Relaxed structures: P21 HfZrO4(001) [ferroelectric hafnia (100)] on Pnma Ca2Si(001)

3 cells of HfZrO4(001) on 2 of Ca2Si(001), with [100] along [010]; the film is strained by +0.0% and −4.6% in the plane and +2.2% along its normal. The learned potential PET-MAD placed the film on the substrate, for up to three pairs of terminations. DFT then relaxed up to 6 Å on each side of the interface, with the rest of the substrate held and the rest of the film rigid, and the same atoms of each slab alone.

The strained slab of P21 HfZrO4(001) [ferroelectric hafnia (100)] alone (24 Hf, 96 O and 24 Zr atoms), relaxed in r2SCAN+rVV10:
144
Lattice="4.809 0 0 0 15.1796 0 0 0 34.56" pbc="T T F"
O 4.658 2.497 6.781
O 4.659 7.557 6.781
O 4.658 12.616 6.781
O 2.287 0.179 6.988
O 2.288 5.239 6.988
O 2.287 10.298 6.988
Hf 3.528 3.824 7.703
Hf 3.528 8.884 7.702
Hf 3.528 13.944 7.703
Hf 1.02 1.365 7.957
Hf 1.02 6.425 7.957
Hf 1.02 11.484 7.957
O 2.067 2.95 8.619
O 2.068 8.009 8.619
O 2.067 13.069 8.618
O 4.551 0.006 8.893
O 4.552 5.066 8.893
O 4.551 10.125 8.893
O 4.556 2.543 9.413
O 4.557 7.603 9.413
O 4.556 12.663 9.413
O 1.992 0.54 9.807
O 1.992 5.6 9.807
O 1.991 10.66 9.807
Zr 1.012 3.835 10.376
Zr 1.012 8.895 10.376
Zr 1.011 13.955 10.376
Zr 3.572 1.323 10.736
Zr 3.572 6.383 10.736
Zr 3.572 11.443 10.736
O 2.646 3.151 11.282
O 2.646 8.211 11.281
O 2.646 13.271 11.282
O 0.087 0.028 11.769
O 0.087 5.088 11.769
O 0.087 10.148 11.769
O 0.103 2.563 12.043
O 0.103 7.623 12.043
O 0.103 12.682 12.043
O 2.644 0.641 12.565
O 2.644 5.701 12.565
O 2.644 10.761 12.565
Hf 3.591 3.842 13.061
Hf 3.591 8.902 13.061
Hf 3.591 13.962 13.061
Hf 0.973 1.312 13.441
Hf 0.973 6.372 13.441
Hf 0.973 11.432 13.441
O 1.916 3.176 13.935
O 1.916 8.236 13.935
O 1.916 13.296 13.935
O 4.457 0.024 14.496
O 4.457 5.084 14.496
O 4.457 10.144 14.496
O 4.457 2.552 14.663
O 4.457 7.611 14.663
O 4.457 12.671 14.663
O 1.895 0.661 15.241
O 1.895 5.721 15.241
O 1.895 10.781 15.241
Zr 0.979 3.825 15.745
Zr 0.979 8.885 15.745
Zr 0.979 13.944 15.745
Zr 3.582 1.295 16.121
Zr 3.582 6.355 16.121
Zr 3.582 11.415 16.121
O 2.665 3.189 16.627
O 2.665 8.248 16.627
O 2.665 13.308 16.627
O 0.104 0.021 17.204
O 0.104 5.08 17.204
O 0.104 10.14 17.204
O 0.103 2.551 17.37
O 0.103 7.611 17.37
O 0.103 12.671 17.37
O 2.643 0.641 17.93
O 2.643 5.701 17.93
O 2.643 10.761 17.93
Hf 3.59 3.842 18.426
Hf 3.59 8.902 18.426
Hf 3.59 13.962 18.426
Hf 0.972 1.312 18.806
Hf 0.972 6.372 18.806
Hf 0.972 11.432 18.806
O 1.915 3.176 19.3
O 1.915 8.236 19.3
O 1.915 13.296 19.3
O 4.456 0.024 19.861
O 4.456 5.084 19.861
O 4.456 10.144 19.861
O 4.456 2.552 20.028
O 4.456 7.611 20.028
O 4.456 12.671 20.028
O 1.894 0.661 20.606
O 1.894 5.721 20.606
O 1.894 10.781 20.606
Zr 0.978 3.825 21.11
Zr 0.978 8.885 21.11
Zr 0.978 13.944 21.11
Zr 3.58 1.295 21.486
Zr 3.58 6.355 21.486
Zr 3.58 11.415 21.486
O 2.664 3.189 21.992
O 2.664 8.248 21.992
O 2.664 13.308 21.992
O 0.094 0.025 22.521
O 0.094 5.085 22.521
O 0.094 10.145 22.521
O 0.088 2.552 22.811
O 0.088 7.612 22.811
O 0.088 12.672 22.811
O 2.614 0.58 23.268
O 2.614 5.64 23.268
O 2.614 10.7 23.268
Hf 3.582 3.861 23.811
Hf 3.582 8.921 23.811
Hf 3.582 13.98 23.811
Hf 1.008 1.312 24.179
Hf 1.008 6.372 24.179
Hf 1.008 11.432 24.179
O 2.041 3.025 24.755
O 2.041 8.085 24.755
O 2.041 13.145 24.755
O 4.548 0.018 25.129
O 4.548 5.077 25.129
O 4.548 10.137 25.129
O 4.572 2.548 25.62
O 4.572 7.607 25.62
O 4.572 12.667 25.62
O 2.042 0.441 25.924
O 2.042 5.501 25.924
O 2.042 10.561 25.924
Zr 1.034 3.888 26.601
Zr 1.034 8.948 26.601
Zr 1.034 14.008 26.601
Zr 3.539 1.302 26.831
Zr 3.539 6.361 26.831
Zr 3.539 11.421 26.831
O 2.294 2.705 27.601
O 2.294 7.765 27.601
O 2.294 12.825 27.601
O 4.65 5.029 27.784
O 4.65 10.089 27.784
O 4.65 15.149 27.784

The interface (40 Ca, 24 Hf, 96 O, 20 Si and 24 Zr atoms), relaxed in r2SCAN+rVV10:
204
Lattice="4.809 0 0 0 15.1796 0 0 0 57.6" pbc="T T F"
Ca 3.606 3.542 7.066
Ca 3.606 11.131 7.066
Si 1.2 1.941 7.695
Ca 1.194 6.577 7.711
Si 1.2 9.531 7.695
Ca 1.194 14.166 7.711
Ca 3.605 1.074 9.184
Ca 3.605 8.664 9.184
Si 3.599 5.679 9.339
Si 3.599 13.269 9.339
Ca 1.201 3.678 10.089
Ca 1.201 11.268 10.089
Ca 1.206 7.482 11.358
Ca 1.206 15.071 11.358
Si 3.607 1.921 12.03
Si 3.607 9.511 12.03
Ca 3.607 4.967 12.29
Ca 3.607 12.557 12.29
Ca 1.202 2.623 13.643
Ca 1.202 10.213 13.643
Si 1.202 5.669 13.903
Si 1.202 13.259 13.903
Ca 3.607 0.145 14.573
Ca 3.607 7.735 14.573
Ca 3.607 3.94 15.859
Ca 3.607 11.53 15.859
Si 1.202 1.874 16.529
Si 1.202 9.464 16.529
Ca 1.202 6.418 16.789
Ca 1.202 14.008 16.789
Ca 3.607 1.172 18.142
Ca 3.607 8.762 18.142
Si 3.607 5.716 18.402
Si 3.607 13.306 18.402
Ca 1.202 3.65 19.073
Ca 1.202 11.239 19.073
Ca 1.202 7.444 20.358
Ca 1.202 15.034 20.358
Si 3.607 1.921 21.028
Si 3.607 9.511 21.028
Ca 3.607 4.967 21.289
Ca 3.607 12.557 21.289
Ca 1.202 2.623 22.641
Ca 1.202 10.213 22.641
Si 1.202 5.669 22.901
Si 1.202 13.259 22.901
Ca 3.587 0.156 23.544
Ca 3.639 7.745 23.609
Ca 3.611 3.909 24.811
Ca 3.578 11.423 24.857
Si 1.196 1.708 25.534
Si 1.192 9.57 25.515
Ca 1.256 6.669 25.742
Ca 1.149 13.912 25.782
Si 3.651 5.795 27.099
Ca 3.537 0.845 27.338
Ca 3.669 8.795 27.47
Si 3.561 12.97 27.582
Ca 1.248 3.841 27.707
Ca 1.3 11.395 27.872
O 2.506 10.001 29.324
O 2.774 0.464 29.463
O 4.705 8.027 29.476
O 0.191 2.728 29.566
O 2.553 4.45 29.556
O 0.694 12.569 29.793
Zr 3.665 6.205 29.862
Zr 3.744 11.455 30.192
Zr 1.77 14.022 30.527
Zr 1.317 8.861 30.597
Zr 3.901 1.467 30.712
Zr 1.308 3.818 30.917
O 2.448 7.262 31.122
O 0.223 5.496 31.154
O 0.607 0.355 31.255
O 0.331 10.534 31.285
O 2.902 12.574 31.655
O 2.609 2.479 31.89
O 2.624 9.913 32.092
O 2.885 15.104 32.106
O 2.511 4.93 32.263
O 0.322 8.062 32.403
O 0.222 2.742 32.462
O 0.608 13.192 32.515
Hf 1.339 6.378 32.948
Hf 1.455 11.375 32.962
Hf 1.49 1.094 33.107
Hf 3.76 13.809 33.432
Hf 3.593 3.754 33.509
Hf 3.702 8.925 33.474
O 4.669 5.522 33.938
O 4.65 0.462 34.004
O 4.668 10.68 33.96
O 2.378 7.513 34.318
O 2.386 12.53 34.437
O 2.305 2.425 34.502
O 2.374 15.068 34.709
O 2.396 4.978 34.814
O 2.374 10.039 34.751
O 4.601 3.085 35.264
O 4.601 8.145 35.264
O 4.601 13.205 35.264
Zr 3.686 1.189 35.769
Zr 3.686 6.249 35.769
Zr 3.686 11.309 35.769
Zr 1.479 3.72 36.145
Zr 1.479 8.779 36.145
Zr 1.479 13.839 36.145
O 0.563 0.553 36.65
O 0.563 5.613 36.65
O 0.563 10.673 36.65
O 2.811 2.445 37.228
O 2.811 7.505 37.228
O 2.811 12.565 37.228
O 2.81 4.976 37.394
O 2.81 10.036 37.394
O 2.81 15.095 37.394
O 0.541 3.065 37.954
O 0.541 8.125 37.954
O 0.541 13.185 37.954
Hf 1.488 1.206 38.45
Hf 1.488 6.266 38.45
Hf 1.488 11.326 38.45
Hf 3.679 3.737 38.829
Hf 3.679 8.797 38.829
Hf 3.679 13.857 38.829
O 4.622 0.541 39.324
O 4.622 5.601 39.324
O 4.622 10.66 39.324
O 2.354 2.449 39.885
O 2.354 7.508 39.885
O 2.354 12.568 39.885
O 2.354 4.976 40.051
O 2.354 10.036 40.051
O 2.354 15.096 40.051
O 4.6 3.085 40.629
O 4.6 8.145 40.629
O 4.6 13.205 40.629
Zr 3.684 1.189 41.134
Zr 3.684 6.249 41.134
Zr 3.684 11.309 41.134
Zr 1.478 3.72 41.51
Zr 1.478 8.779 41.51
Zr 1.478 13.839 41.51
O 0.562 0.553 42.016
O 0.562 5.613 42.016
O 0.562 10.673 42.016
O 2.81 2.445 42.593
O 2.81 7.505 42.593
O 2.81 12.565 42.593
O 2.809 4.976 42.759
O 2.809 10.036 42.759
O 2.809 15.095 42.759
O 0.54 3.065 43.319
O 0.54 8.125 43.319
O 0.54 13.185 43.319
Hf 1.487 1.206 43.815
Hf 1.487 6.266 43.815
Hf 1.487 11.326 43.815
Hf 3.678 3.737 44.194
Hf 3.678 8.797 44.194
Hf 3.678 13.857 44.194
O 4.621 0.541 44.689
O 4.621 5.601 44.689
O 4.621 10.66 44.689
O 2.362 2.458 45.212
O 2.362 7.518 45.212
O 2.362 12.578 45.212
O 2.373 4.984 45.487
O 2.373 10.044 45.487
O 2.373 15.104 45.487
O 4.626 3.04 45.974
O 4.626 8.1 45.974
O 4.626 13.16 45.974
Zr 3.695 1.217 46.523
Zr 3.695 6.277 46.523
Zr 3.695 11.336 46.523
Zr 1.451 3.729 46.876
Zr 1.451 8.789 46.876
Zr 1.451 13.849 46.876
O 0.46 0.422 47.46
O 0.46 5.482 47.46
O 0.46 10.542 47.46
O 2.713 2.438 47.844
O 2.713 7.498 47.844
O 2.713 12.558 47.844
O 2.717 4.968 48.358
O 2.717 10.028 48.358
O 2.717 15.088 48.358
O 0.401 2.846 48.641
O 0.401 7.906 48.641
O 0.401 12.966 48.641
Hf 1.436 1.259 49.301
Hf 1.436 6.319 49.301
Hf 1.436 11.378 49.301
Hf 3.74 3.727 49.55
Hf 3.74 8.787 49.55
Hf 3.74 13.847 49.55
O 0.174 0.069 50.283
O 0.174 5.128 50.283
O 0.174 10.188 50.283
O 2.613 2.397 50.477
O 2.613 7.457 50.477
O 2.613 12.517 50.477

The strained slab of P21 HfZrO4(001) [ferroelectric hafnia (100)] alone (24 Hf, 96 O and 24 Zr atoms), relaxed in r2SCAN+rVV10:
144
Lattice="4.809 0 0 0 15.1796 0 0 0 34.56" pbc="T T F"
O 2.604 5.008 6.784
O 2.604 10.067 6.784
O 2.604 15.128 6.784
O 0.143 2.699 6.976
O 0.143 7.759 6.976
O 0.143 12.819 6.976
Zr 3.722 1.274 7.728
Zr 3.722 6.334 7.728
Zr 3.722 11.394 7.727
Zr 1.418 3.868 7.962
Zr 1.418 8.928 7.962
Zr 1.418 13.988 7.962
O 0.407 0.42 8.641
O 0.407 5.479 8.641
O 0.407 10.539 8.641
O 2.683 2.516 8.937
O 2.683 7.576 8.936
O 2.683 12.636 8.936
O 2.713 5.055 9.436
O 2.713 10.115 9.436
O 2.713 15.175 9.436
O 0.41 3.015 9.818
O 0.41 8.075 9.818
O 0.41 13.134 9.817
Hf 1.438 1.289 10.38
Hf 1.437 6.349 10.38
Hf 1.437 11.409 10.38
Hf 3.676 3.839 10.756
Hf 3.676 8.899 10.756
Hf 3.676 13.959 10.756
O 4.638 0.569 11.293
O 4.638 5.629 11.292
O 4.638 10.688 11.292
O 2.357 2.531 11.752
O 2.357 7.591 11.752
O 2.357 12.651 11.752
O 2.348 0.009 12.042
O 2.348 5.069 12.042
O 2.348 10.129 12.042
O 4.59 3.172 12.572
O 4.59 8.232 12.572
O 4.59 13.292 12.572
Zr 3.674 1.276 13.077
Zr 3.674 6.336 13.077
Zr 3.674 11.396 13.077
Zr 1.468 3.807 13.452
Zr 1.468 8.867 13.452
Zr 1.468 13.926 13.452
O 0.552 0.64 13.958
O 0.552 5.7 13.958
O 0.552 10.76 13.958
O 2.8 2.532 14.535
O 2.8 7.592 14.535
O 2.8 12.652 14.535
O 2.798 0.003 14.701
O 2.798 5.063 14.701
O 2.798 10.123 14.701
O 0.529 3.152 15.261
O 0.529 8.212 15.261
O 0.529 13.272 15.261
Hf 1.476 1.294 15.757
Hf 1.476 6.354 15.757
Hf 1.476 11.413 15.757
Hf 3.667 3.824 16.137
Hf 3.667 8.884 16.137
Hf 3.667 13.944 16.137
O 4.611 0.628 16.631
O 4.611 5.688 16.631
O 4.611 10.747 16.631
O 2.342 2.536 17.192
O 2.342 7.596 17.192
O 2.342 12.655 17.192
O 2.343 0.003 17.359
O 2.343 5.063 17.359
O 2.343 10.123 17.359
O 4.589 3.172 17.937
O 4.589 8.232 17.937
O 4.589 13.292 17.937
Zr 3.673 1.276 18.442
Zr 3.673 6.336 18.442
Zr 3.673 11.396 18.442
Zr 1.467 3.807 18.817
Zr 1.467 8.867 18.817
Zr 1.467 13.926 18.817
O 0.55 0.64 19.323
O 0.55 5.7 19.323
O 0.55 10.76 19.323
O 2.799 2.532 19.901
O 2.799 7.592 19.901
O 2.799 12.652 19.901
O 2.797 0.003 20.066
O 2.797 5.063 20.066
O 2.797 10.123 20.066
O 0.528 3.152 20.626
O 0.528 8.212 20.626
O 0.528 13.272 20.626
Hf 1.475 1.294 21.122
Hf 1.475 6.354 21.122
Hf 1.475 11.413 21.122
Hf 3.666 3.824 21.502
Hf 3.666 8.884 21.502
Hf 3.666 13.944 21.502
O 4.61 0.628 21.996
O 4.61 5.688 21.996
O 4.61 10.747 21.996
O 2.351 2.545 22.52
O 2.351 7.605 22.52
O 2.351 12.665 22.52
O 2.361 0.011 22.795
O 2.361 5.071 22.795
O 2.361 10.131 22.795
O 4.614 3.127 23.281
O 4.614 8.187 23.281
O 4.614 13.247 23.281
Zr 3.684 1.304 23.831
Zr 3.684 6.364 23.831
Zr 3.684 11.424 23.831
Zr 1.439 3.817 24.184
Zr 1.439 8.877 24.184
Zr 1.439 13.936 24.184
O 0.448 0.509 24.767
O 0.448 5.569 24.767
O 0.448 10.629 24.767
O 2.702 2.525 25.151
O 2.702 7.585 25.151
O 2.702 12.645 25.151
O 2.705 5.055 25.665
O 2.705 10.115 25.665
O 2.705 15.175 25.665
O 0.389 2.934 25.948
O 0.389 7.993 25.948
O 0.389 13.053 25.948
Hf 1.425 1.346 26.608
Hf 1.425 6.406 26.608
Hf 1.425 11.465 26.608
Hf 3.728 3.814 26.858
Hf 3.728 8.874 26.858
Hf 3.728 13.934 26.858
O 0.162 0.156 27.59
O 0.162 5.215 27.59
O 0.162 10.275 27.59
O 2.602 2.484 27.784
O 2.602 7.544 27.784
O 2.602 12.604 27.784
